Relaxed structures: P63/mmc Sr(10-11) on I4/m Ba2CaWO6(001)

3 cells of Sr(10-11) on 3 of Ba2CaWO6(001), with [2-1-1-3] along [110]; the film is strained by +4.7% and −2.1% in the plane and −1.0% along its normal. The learned potential PET-MAD placed the film on the substrate, for up to three pairs of terminations. DFT then relaxed up to 6 Å on each side of the interface, with the rest of the substrate held and the rest of the film rigid, and the same atoms of each slab alone.

The interface (Ba30Ca15O90Sr24W15), relaxed in r2SCAN+rVV10:
174
Lattice="5.9248 5.9248 0 -11.8495 5.9248 0 0 0 44.8" pbc="T T F"
O -5.668 5.586 6.868
O 0.256 5.586 6.868
O -5.668 11.511 6.868
Ba -5.967 3.109 7.158
O -2.985 3.073 7.219
Ba -0.043 3.109 7.158
O 2.94 3.073 7.219
Ba -9.095 5.876 7.169
Ba -3.17 5.876 7.169
Ba 2.755 5.876 7.169
Ba -5.967 9.034 7.158
O -2.985 8.998 7.219
O -1.838 1.411 9.072
O 1.399 1.8 9.087
W -2.984 2.955 9.134
W 2.94 2.955 9.134
Ca -5.968 5.935 9.095
Ca -0.043 5.935 9.095
Ca 5.881 5.935 9.095
O -7.763 7.336 9.072
O -1.838 7.336 9.072
O -4.526 7.724 9.087
O 1.399 7.724 9.087
W -2.984 8.88 9.134
O -7.363 4.112 9.2
O -1.438 4.112 9.2
O -7.363 10.037 9.2
O -4.14 4.493 9.254
O 1.785 4.493 9.254
O -4.14 10.418 9.254
O -2.968 2.867 11.064
O -8.893 8.792 11.064
O -2.968 8.792 11.064
Ba -5.913 2.97 11.281
Ba 0.012 2.97 11.281
Ba -8.883 5.931 11.288
Ba -2.959 5.931 11.288
Ba 2.966 5.931 11.288
Ba -5.913 8.895 11.281
O -0.009 0.013 11.425
O -5.934 5.938 11.425
O -0.009 5.938 11.425
W 0 0 13.345
O -1.32 1.396 13.345
Ca -2.962 2.962 13.345
Ca 2.962 2.962 13.345
O -4.605 4.529 13.345
O 1.32 4.529 13.345
O -7.321 4.605 13.345
O -1.396 4.605 13.345
O 4.529 4.605 13.345
W -5.925 5.925 13.345
W 0 5.925 13.345
O -10.453 7.245 13.345
O -4.529 7.245 13.345
O 1.396 7.245 13.345
O -7.245 7.321 13.345
O -1.32 7.321 13.345
Ca -2.962 8.887 13.345
O -4.605 10.453 13.345
O 0 0 15.266
O -5.925 5.925 15.266
O 0 5.925 15.266
Ba -5.925 2.962 15.44
Ba 0 2.962 15.44
Ba -8.887 5.925 15.44
Ba -2.962 5.925 15.44
Ba 2.962 5.925 15.44
Ba -5.925 8.887 15.44
O -2.962 2.962 15.614
O 2.962 2.962 15.614
O -2.962 8.887 15.614
Ca 0 0 17.535
O -1.643 1.566 17.535
O 1.566 1.643 17.535
W -2.962 2.962 17.535
W 2.962 2.962 17.535
O -7.491 4.282 17.535
O -1.566 4.282 17.535
O -4.282 4.359 17.535
O 1.643 4.359 17.535
Ca -5.925 5.925 17.535
Ca 0 5.925 17.535
O -7.567 7.491 17.535
O -1.643 7.491 17.535
O -4.359 7.567 17.535
O 1.566 7.567 17.535
W -2.962 8.887 17.535
O -7.491 10.207 17.535
O -4.282 10.283 17.535
O -2.962 2.962 19.457
O 2.962 2.962 19.457
O -2.962 8.887 19.457
Ba -5.925 2.962 19.631
Ba 0 2.962 19.631
Ba -8.887 5.925 19.631
Ba -2.962 5.925 19.631
Ba 2.962 5.925 19.631
Ba -5.925 8.887 19.631
O 0 0 19.805
O -5.925 5.925 19.805
O 0 5.925 19.805
O -1.369 1.381 21.737
O 1.355 1.37 21.745
Ca -2.991 2.954 21.713
O -4.562 4.558 21.731
O -1.393 4.554 21.711
W -5.912 5.943 21.706
W -0.014 5.914 21.716
W 5.922 5.922 21.713
O -7.263 7.311 21.731
O -4.528 7.297 21.702
Ca -8.884 8.884 21.728
Ca -2.954 8.916 21.738
O 1.344 4.538 21.778
O -7.283 4.604 21.762
O 4.547 4.579 21.757
O -1.365 7.29 21.776
O 1.35 7.256 21.755
O -4.577 10.486 21.764
Ba -0.008 2.922 23.62
Ba -2.975 5.941 23.619
O -0.029 0.048 23.689
O -0.074 5.829 23.699
O -5.814 5.995 23.668
Ba 2.904 6.04 23.727
Ba -6.014 8.902 23.719
Ba -5.933 2.981 23.764
Ba -8.806 5.904 23.761
O -3.097 2.83 24.001
O -8.74 8.741 24.017
O -2.82 9.023 24.021
Ca -0.06 0.03 25.89
W -2.865 3.137 25.919
W 2.799 3.063 25.911
O -7.471 4.331 25.896
Ca -0.07 5.886 25.927
Ca -5.922 5.995 25.88
O 1.506 7.541 25.9
W -3.101 8.788 25.925
O -7.526 7.549 25.953
O -1.572 1.741 26.142
O -4.218 4.449 26.141
O 4.112 4.48 26.066
O -4.434 10.182 26.056
O 1.536 1.667 26.189
O -1.771 7.437 26.181
O 1.504 4.315 26.536
O -1.632 4.329 26.724
O -4.383 7.596 26.665
Sr -5.922 2.988 27.463
Sr -8.839 5.857 27.473
Sr 2.849 6.153 27.643
Sr -6.217 8.929 27.683
Sr -0.038 2.897 27.923
Sr -3.006 5.993 27.956
Sr -7.666 3.839 31.016
Sr -9.204 8.052 31.04
Sr 0.309 5.864 31.063
Sr 5.128 5.604 31.294
Sr -3.205 3.361 31.396
Sr -5.152 7.258 31.568
Sr 0.023 2.845 34.279
Sr -1.952 6.795 34.279
Sr -3.927 10.745 34.279
Sr -5.642 4.628 34.839
Sr 2.258 6.603 34.839
Sr -7.617 8.578 34.839
Sr -2.494 3.963 37.502
Sr 5.405 5.938 37.502
Sr -4.469 7.913 37.502
Sr 1.751 3.741 38.004
Sr -8.123 5.716 38.004
Sr -0.224 7.691 38.004

The strained slab of P63/mmc Sr(10-11) alone (Sr24), relaxed in r2SCAN+rVV10:
24
Lattice="5.9248 5.9248 0 -11.8495 5.9248 0 0 0 24" pbc="T T F"
Sr -4.745 2.76 6.923
Sr 3.155 4.735 6.923
Sr -6.719 6.71 6.923
Sr -0.49 2.531 7.427
Sr -2.465 6.481 7.427
Sr -4.44 10.431 7.427
Sr -7.232 3.855 10.089
Sr 0.668 5.83 10.089
Sr -9.207 7.804 10.089
Sr -3.011 3.653 10.642
Sr 4.888 5.628 10.642
Sr -4.986 7.603 10.642
Sr 0.172 3.022 13.352
Sr -9.702 4.997 13.352
Sr -1.803 6.972 13.352
Sr -5.493 4.804 13.913
Sr 2.407 6.779 13.913
Sr -7.468 8.754 13.913
Sr -0.37 0.19 16.576
Sr -2.345 4.14 16.576
Sr -4.32 8.09 16.576
Sr 1.9 3.918 17.077
Sr -7.974 5.893 17.077
Sr -0.075 7.868 17.077

The interface (Ba30Ca15O90Sr24W15), relaxed in r2SCAN+rVV10:
174
Lattice="5.9248 5.9248 0 -11.8495 5.9248 0 0 0 44.8" pbc="T T F"
Ca -2.96 2.96 6.705
Ca -8.885 8.885 6.705
Ca -2.96 8.885 6.705
O -1.304 1.337 6.884
O -7.26 4.616 6.891
O -4.615 4.583 6.891
O -1.335 4.616 6.891
O 1.31 4.583 6.891
O 4.59 4.616 6.891
O -10.509 7.23 6.875
O -4.584 7.23 6.875
O 1.341 7.23 6.875
O -7.229 7.261 6.884
O -1.304 7.261 6.884
O -4.615 10.508 6.891
W -11.846 5.924 7.093
W -5.922 5.924 7.093
W 0.003 5.924 7.093
O 0.006 0.006 8.899
Ba -5.921 2.962 8.867
Ba 0.004 2.962 8.867
Ba -8.883 5.925 8.87
O -5.919 5.931 8.899
Ba -2.958 5.925 8.87
O 0.006 5.931 8.899
Ba 2.967 5.925 8.87
Ba -5.921 8.887 8.867
O -2.963 2.955 9.056
O -8.888 8.88 9.056
O -2.963 8.879 9.056
O -1.656 1.551 11.021
O 1.556 1.653 11.02
W -2.963 2.96 10.993
O -7.48 4.267 11.012
O -1.555 4.267 11.012
O -4.27 4.366 11.015
O 1.655 4.366 11.015
O -7.581 7.476 11.021
O -1.656 7.476 11.021
O -4.369 7.578 11.02
O 1.556 7.578 11.02
W -8.887 8.885 10.993
W -2.963 8.885 10.993
O -7.48 10.191 11.012
O -4.27 10.291 11.015
Ca -5.925 5.922 11.099
Ca 0 5.922 11.099
Ca -5.925 11.847 11.099
O -2.962 2.962 12.941
O 2.962 2.962 12.941
O -2.962 8.887 12.941
Ba -5.925 2.962 13.115
Ba 0 2.962 13.115
Ba -8.887 5.925 13.115
Ba -2.962 5.925 13.115
Ba 2.962 5.925 13.115
Ba -5.925 8.887 13.115
O 0 0 13.289
O -5.925 5.925 13.289
O 0 5.925 13.289
W 0 0 15.211
O -1.32 1.396 15.211
Ca -2.962 2.962 15.211
Ca 2.962 2.962 15.211
O -4.605 4.529 15.211
O 1.32 4.529 15.211
O -7.321 4.605 15.211
O -1.396 4.605 15.211
O 4.529 4.605 15.211
W -5.925 5.925 15.211
W 0 5.925 15.211
O -10.453 7.245 15.211
O -4.529 7.245 15.211
O 1.396 7.245 15.211
O -7.245 7.321 15.211
O -1.32 7.321 15.211
Ca -2.962 8.887 15.211
O -4.605 10.453 15.211
O 0 0 17.132
O -5.925 5.925 17.132
O 0 5.925 17.132
Ba -5.925 2.962 17.306
Ba 0 2.962 17.306
Ba -8.887 5.925 17.306
Ba -2.962 5.925 17.306
Ba 2.962 5.925 17.306
Ba -5.925 8.887 17.306
O -2.962 2.962 17.48
O 2.962 2.962 17.48
O -2.962 8.887 17.48
Ca 0 0 19.402
O -1.643 1.566 19.402
O 1.566 1.643 19.402
W -2.962 2.962 19.402
W 2.962 2.962 19.402
O -7.491 4.282 19.402
O -1.566 4.282 19.402
O -4.282 4.359 19.402
O 1.643 4.359 19.402
Ca -5.925 5.925 19.402
Ca 0 5.925 19.402
O -7.567 7.491 19.402
O -1.643 7.491 19.402
O -4.359 7.567 19.402
O 1.566 7.567 19.402
W -2.962 8.887 19.402
O -7.491 10.207 19.402
O -4.282 10.283 19.402
O -2.965 2.962 21.335
O 2.962 2.965 21.335
O -2.96 8.893 21.336
Ba -0.002 2.962 21.431
Ba -8.888 5.926 21.432
Ba -2.961 5.926 21.431
Ba 2.962 5.925 21.433
Ba -5.922 8.888 21.431
Ba 0 8.886 21.432
O -5.923 5.906 21.678
O -0.003 5.907 21.681
O -5.928 11.827 21.681
O -1.357 1.364 23.589
Ca -2.967 2.96 23.629
Ca 2.963 2.964 23.628
O -7.284 4.577 23.632
O -4.564 4.561 23.617
O -1.371 4.569 23.614
O 1.354 4.557 23.621
O 4.56 4.57 23.629
W -5.918 5.927 23.572
W -0.004 5.92 23.578
W 5.923 5.924 23.577
O -10.49 7.28 23.591
O -7.273 7.295 23.589
O -4.555 7.285 23.584
O -1.356 7.294 23.594
O 1.358 7.274 23.603
Ca -2.958 8.897 23.635
O -4.567 10.486 23.621
Ba -0.007 2.948 25.412
Ba -8.876 5.961 25.426
Ba -2.958 5.969 25.405
Ba 2.949 5.952 25.433
Ba -5.913 8.892 25.416
Ba -0.001 8.875 25.431
O -0.001 0.021 25.613
O -0.024 5.923 25.611
O -5.899 5.958 25.603
O -2.977 2.847 25.923
O -8.89 8.789 25.92
O -2.969 8.817 25.946
Sr 0.004 0.025 28.111
Sr -0.127 5.828 28.123
Sr -5.79 5.985 28.065
Sr -3.025 2.898 28.216
Sr -8.886 8.849 28.202
Sr -2.913 8.968 28.259
Sr 2.545 5.404 31.224
Sr -8.162 6.316 31.185
Sr 0.149 8.736 31.172
Sr -0.602 2.541 31.416
Sr -3.201 6.099 31.511
Sr -5.525 9.707 31.609
Sr -0.146 5.496 34.385
Sr -10.021 7.471 34.385
Sr -2.121 9.446 34.385
Sr -3.836 3.328 34.945
Sr 4.064 5.303 34.945
Sr -5.811 7.278 34.945
Sr -0.688 2.664 37.608
Sr -2.663 6.614 37.608
Sr -4.638 10.563 37.608
Sr -6.317 4.417 38.109
Sr 1.582 6.392 38.109
Sr -8.292 8.367 38.109
